Relaxed point defects in Mo3Ge4Si2 (Pnma)

Each is one defect in a periodic cell, named by the atoms that it adds and removes. Nearby atoms may have rearranged, and its site needn't be the most stable one. Unless it was free, the lattice is the bulk crystal's, which may come from another functional.

One interstitial H atom (Ge16HMo12Si8), relaxed in r2SCAN with the lattice free:
37
Lattice="-6.2717 0 -0.0097 -0.0128 0 -8.508 0 -10.2761 0" pbc="T T T"
Ge -5.499 -7.711 -8.125
Si -5.443 -4.303 -8.143
Si -5.443 -0.843 -8.143
Ge -3.572 -9.433 -7.372
Ge -3.572 -5.989 -7.372
Ge -3.58 -2.573 -7.386
Mo -1.586 -7.711 -7.046
Mo -1.564 -4.297 -7.034
Mo -1.564 -0.848 -7.034
Mo -4.695 -4.296 -5.684
Mo -4.695 -0.85 -5.684
Mo -4.725 -7.711 -5.644
Ge -0.442 -9.455 -5.349
Ge -0.442 -5.966 -5.349
Ge -0.441 -2.573 -5.324
Ge -2.373 -7.711 -4.559
Si -2.304 -4.303 -4.566
Si -2.304 -0.842 -4.566
Si -3.985 -9.475 -3.902
Si -3.985 -5.946 -3.902
Ge -3.943 -2.573 -3.894
Ge -5.974 -7.711 -3.283
Ge -5.869 -4.29 -3.135
Ge -5.869 -0.855 -3.135
Mo -1.606 -9.44 -2.77
Mo -1.606 -5.982 -2.77
Mo -1.577 -2.573 -2.802
H -4.543 -7.711 -2.118
Mo -4.725 -9.428 -1.436
Mo -4.725 -5.994 -1.436
Mo -4.705 -2.573 -1.403
Ge -2.726 -4.287 -1.069
Ge -2.726 -0.858 -1.069
Ge -2.645 -7.711 -1.024
Si -0.835 -9.462 -0.304
Si -0.835 -5.96 -0.304
Ge -0.798 -2.573 -0.312
